Relaxed surfaces of BaSrRuO4 (I4mm)

Miller indices refer to the conventional cell with roughly a = 4.0 Å, c = 13.2 Å. A slab's termination, or an adsorbate's site, needn't be the most stable one. Unless it was free, the lattice is the bulk crystal's, which may come from another functional.

A (001) slab (2 Ba, 8 O, 2 Ru and 2 Sr atoms, net moment 4 μB), relaxed in RPBE with the first 4 atoms held:
14
Lattice="4.0111 0 0 0 4.0111 0 0 0 26.6147" pbc="T T F"
Sr 2.006 2.006 11.891
O 0 0 12.08
O 2.006 2.006 14.535
Ba 0 0 14.681
O 0 0 7.933
Ba 2.006 2.006 8.045
Ru 0 0 10.007
O 2.006 0 10.039
O 0 2.006 10.039
O 2.006 0 16.721
O 0 2.006 16.721
Ru 2.006 2.006 16.675
Sr 0 0 18.463
O 2.006 2.006 18.707

A (001) slab with H added as an adsorbate (4 Ba, 1 H, 16 O, 4 Ru and 4 Sr atoms, net moment 6.5 μB), relaxed in RPBE with the first 18 atoms held:
29
Lattice="4.0111 4.0111 0 -4.0111 4.0111 0 0 0 26.6147" pbc="T T F"
O 0 0 6.683
O 0 4.011 6.683
Ba -2.006 2.006 6.795
Ba 2.006 2.006 6.795
Ru 0 0 8.757
O 0 2.006 8.789
O -2.006 4.011 8.789
Ru 0 4.011 8.757
O 2.006 4.011 8.789
O 0 6.017 8.789
Sr -2.006 2.006 10.641
Sr 2.006 2.006 10.641
O 0 0 10.83
O 0 4.011 10.83
O -2.006 2.006 13.285
O 2.006 2.006 13.285
Ba 0 0 13.431
Ba 0 4.011 13.431
Ru -1.985 2.006 15.291
Ru 2.001 2.006 15.467
O 0.021 6.017 15.537
O -0.011 2.006 15.597
O -2 3.995 15.566
O 2.011 4.027 15.566
Sr 0.015 4.075 17.248
Sr 0.015 7.958 17.248
O -1.982 6.017 17.522
O 1.761 6.017 18.13
H 1.976 6.017 19.078

A (001) slab (4 Ba, 16 O, 4 Ru and 4 Sr atoms, net moment 7.8 μB), relaxed in RPBE with the first 18 atoms held:
28
Lattice="4.0111 4.0111 0 -4.0111 4.0111 0 0 0 26.6147" pbc="T T F"
O 0 0 6.683
O 0 4.011 6.683
Ba -2.006 2.006 6.795
Ba 2.006 2.006 6.795
Ru 0 0 8.757
O 0 2.006 8.789
O -2.006 4.011 8.789
Ru 0 4.011 8.757
O 2.006 4.011 8.789
O 0 6.017 8.789
Sr -2.006 2.006 10.641
Sr 2.006 2.006 10.641
O 0 0 10.83
O 0 4.011 10.83
O -2.006 2.006 13.285
O 2.006 2.006 13.285
Ba 0 0 13.431
Ba 0 4.011 13.431
Ru -2.003 2.006 15.42
Ru -2.002 6.017 15.42
O 0.002 2.006 15.472
O -2.004 4.011 15.466
O 2.007 4.011 15.466
O 0.002 6.017 15.461
Sr -4.003 4.008 17.201
Sr 0.008 4.014 17.201
O -1.994 6.017 17.447
O 2.001 6.017 17.449
